Relaxed structures: P4/nmm PrOCl(001) on I-42m Cu2CdGeTe4(001)

5 cells of PrOCl(001) on 2 of Cu2CdGeTe4(001), with [2-10] along [110]; the film is strained by −4.3% and −4.3% in the plane and +5.2% along its normal. The learned potential PET-MAD placed the film on the substrate, for up to three pairs of terminations. DFT then relaxed up to 6 Å on each side of the interface, with the rest of the substrate held and the rest of the film rigid, and the same atoms of each slab alone.

The interface (8 Cd, 30 Cl, 16 Cu, 8 Ge, 30 O, 30 Pr and 32 Te atoms), relaxed in r2SCAN+rVV10:
154
Lattice="6.1527 6.1527 0 -6.1527 6.1527 0 0 0 57.6" pbc="T T F"
Te -1.225 1.585 6.61
Te 1.264 4.595 6.612
Cu -3.073 6.184 6.569
Cu 3.08 6.184 6.569
Te -1.225 7.737 6.61
Te 1.264 10.747 6.612
Cd -3.078 9.22 8.185
Cd 3.074 9.22 8.185
Ge -0.003 6.15 8.301
Ge 6.15 6.15 8.301
Te -1.479 4.692 9.908
Te 4.674 4.692 9.908
Te -4.682 7.609 9.911
Te 1.471 7.609 9.911
Cu 0 3.076 11.243
Cu -3.076 6.153 11.243
Cu 3.076 6.153 11.243
Cu 0 9.229 11.243
Te -1.626 1.626 12.583
Te -4.527 4.527 12.583
Te 1.626 4.527 12.583
Te -1.626 7.779 12.583
Cd 0 0 14.227
Ge -3.076 3.076 14.227
Ge 3.076 3.076 14.227
Cd 0 6.153 14.227
Te 1.626 1.626 15.871
Te -1.626 4.527 15.871
Te 4.527 4.527 15.871
Te 1.626 7.779 15.871
Cu 0 3.076 17.212
Cu -3.076 6.153 17.212
Cu 3.076 6.153 17.212
Cu 0 9.229 17.212
Te -1.45 1.45 18.552
Te -4.702 4.702 18.552
Te 1.45 4.702 18.552
Te -1.45 7.603 18.552
Ge 0 0 20.196
Cd -3.076 3.076 20.196
Cd 3.076 3.076 20.196
Ge 0 6.153 20.196
Te 1.45 1.45 21.84
Te -1.45 4.702 21.84
Te 4.702 4.702 21.84
Te 1.45 7.603 21.84
Cu 0 3.076 23.181
Cu -3.076 6.153 23.181
Cu 3.076 6.153 23.181
Cu 0 9.229 23.181
Te -1.597 1.604 24.495
Te 1.612 4.524 24.518
Te -1.597 7.771 24.521
Te 1.591 10.701 24.494
Ge -3.059 3.098 26.077
Cd 6.108 6.112 26.232
Cd 0.059 6.193 26.228
Ge -3.095 9.197 26.155
Te -1.773 4.64 27.757
Te -4.353 7.577 27.825
Te 1.851 7.745 27.825
Te 4.278 4.646 27.859
Cu -0.03 2.986 27.987
Cu 0.032 9.325 28.061
Cl -0.96 1.584 31.051
Cl 2.755 2.833 31.141
Cl 1.466 6.464 31.114
Cl 0.309 10.198 31.074
Cl -2.19 5.319 31.163
Pr 3.964 5.274 32.543
Pr 2.736 8.969 32.542
Pr 0.275 4.048 32.556
Pr -4.643 6.515 32.552
Pr -0.959 7.738 32.563
O 0.888 2.202 33.832
O -1.575 3.427 33.824
O -4.033 4.662 33.824
O 2.122 4.664 33.833
O -0.341 5.891 33.842
O 5.812 5.893 33.817
O -2.804 7.127 33.844
O 3.351 7.122 33.815
O 0.895 8.356 33.825
O -1.568 9.59 33.831
Pr -0.959 1.583 35.1
Pr 2.736 2.82 35.11
Pr -2.189 5.274 35.107
Pr 1.508 6.51 35.105
Pr 0.277 10.203 35.103
Cl 0.274 4.047 36.494
Cl 3.966 5.278 36.494
Cl -4.648 6.508 36.494
Cl -0.956 7.739 36.494
Cl 2.736 8.97 36.494
Cl -0.955 1.586 38.316
Cl 2.737 2.817 38.316
Cl -2.185 5.278 38.316
Cl 1.506 6.508 38.316
Cl 0.276 10.2 38.316
Pr 0.276 4.046 39.703
Pr 3.967 5.276 39.703
Pr -4.646 6.507 39.703
Pr -0.955 7.737 39.703
Pr 2.737 8.968 39.703
O 0.891 2.2 40.984
O -1.57 3.431 40.984
O -4.031 4.661 40.984
O 2.122 4.662 40.984
O -0.339 5.892 40.984
O 5.813 5.892 40.984
O -2.801 7.123 40.984
O 3.352 7.122 40.984
O 0.891 8.353 40.984
O -1.57 9.584 40.984
Pr -0.955 1.585 42.264
Pr 2.737 2.815 42.264
Pr -2.185 5.276 42.264
Pr 1.506 6.507 42.264
Pr 0.276 10.198 42.264
Cl 0.274 4.047 43.653
Cl 3.966 5.278 43.653
Cl -4.648 6.508 43.653
Cl -0.956 7.739 43.653
Cl 2.736 8.97 43.653
Cl -0.955 1.586 45.474
Cl 2.737 2.817 45.474
Cl -2.185 5.278 45.474
Cl 1.506 6.508 45.474
Cl 0.276 10.2 45.474
Pr 0.277 4.047 46.903
Pr 3.968 5.277 46.903
Pr -4.646 6.508 46.903
Pr -0.954 7.738 46.903
Pr 2.738 8.969 46.903
O 0.893 2.205 48.202
O -1.567 3.435 48.202
O -4.029 4.667 48.202
O 2.124 4.665 48.202
O -0.337 5.897 48.202
O 5.816 5.896 48.202
O -2.798 7.126 48.202
O 3.354 7.128 48.202
O 0.894 8.357 48.202
O -1.568 9.589 48.202
Pr -0.952 1.586 49.503
Pr 2.74 2.817 49.503
Pr -2.183 5.278 49.503
Pr 1.509 6.508 49.503
Pr 0.278 10.2 49.503
Cl 0.279 4.048 50.995
Cl 3.971 5.279 50.995
Cl -4.643 6.509 50.995
Cl -0.951 7.74 50.995
Cl 2.74 8.97 50.995

The strained slab of P4/nmm PrOCl(001) alone (30 Cl, 30 O and 30 Pr atoms), relaxed in r2SCAN+rVV10:
90
Lattice="6.1527 6.1527 0 -6.1527 6.1527 0 0 0 33.6" pbc="T T F"
Cl -0.959 1.581 6.896
Cl 2.733 2.811 6.896
Cl -2.189 5.272 6.896
Cl 1.502 6.503 6.896
Cl 0.272 10.195 6.896
Pr 0.271 4.042 8.363
Pr 3.963 5.272 8.363
Pr -4.651 6.503 8.363
Pr -0.959 7.734 8.363
Pr 2.733 8.964 8.363
O 0.887 2.196 9.641
O -1.574 3.427 9.641
O -4.035 4.657 9.641
O 2.117 4.657 9.641
O -0.344 5.888 9.641
O 5.809 5.888 9.641
O -2.805 7.118 9.64
O 3.348 7.118 9.641
O 0.887 8.349 9.641
O -1.574 9.579 9.641
Pr -0.959 1.581 10.918
Pr 2.733 2.812 10.918
Pr -2.19 5.273 10.918
Pr 1.502 6.503 10.918
Pr 0.271 10.195 10.918
Cl 0.271 4.042 12.311
Cl 3.963 5.273 12.311
Cl -4.651 6.503 12.311
Cl -0.959 7.734 12.311
Cl 2.732 8.964 12.311
Cl -0.958 1.581 14.132
Cl 2.734 2.811 14.132
Cl -2.189 5.272 14.132
Cl 1.503 6.503 14.132
Cl 0.272 10.195 14.132
Pr 0.272 4.04 15.519
Pr 3.964 5.271 15.519
Pr -4.65 6.502 15.519
Pr -0.958 7.732 15.519
Pr 2.733 8.963 15.519
O 0.888 2.195 16.8
O -1.573 3.426 16.8
O -4.034 4.656 16.8
O 2.118 4.656 16.8
O -0.343 5.886 16.8
O 5.81 5.887 16.8
O -2.804 7.117 16.8
O 3.349 7.117 16.8
O 0.888 8.348 16.8
O -1.573 9.578 16.8
Pr -0.958 1.579 18.08
Pr 2.733 2.81 18.08
Pr -2.189 5.271 18.08
Pr 1.503 6.501 18.08
Pr 0.272 10.193 18.08
Cl 0.271 4.042 19.469
Cl 3.963 5.273 19.469
Cl -4.651 6.503 19.469
Cl -0.959 7.734 19.469
Cl 2.732 8.964 19.469
Cl -0.958 1.581 21.291
Cl 2.734 2.811 21.291
Cl -2.189 5.272 21.291
Cl 1.503 6.503 21.291
Cl 0.272 10.195 21.291
Pr 0.273 4.041 22.719
Pr 3.965 5.272 22.719
Pr -4.649 6.502 22.719
Pr -0.957 7.733 22.719
Pr 2.734 8.963 22.719
O 0.89 2.2 24.018
O -1.571 3.429 24.018
O -4.032 4.661 24.018
O 2.121 4.66 24.018
O -0.341 5.892 24.018
O 5.812 5.89 24.018
O -2.801 7.121 24.018
O 3.351 7.122 24.018
O 0.89 8.351 24.018
O -1.571 9.583 24.018
Pr -0.956 1.581 25.319
Pr 2.736 2.811 25.319
Pr -2.186 5.272 25.319
Pr 1.506 6.503 25.319
Pr 0.275 10.194 25.319
Cl 0.276 4.043 26.811
Cl 3.967 5.273 26.811
Cl -4.646 6.504 26.811
Cl -0.955 7.734 26.811
Cl 2.737 8.965 26.811
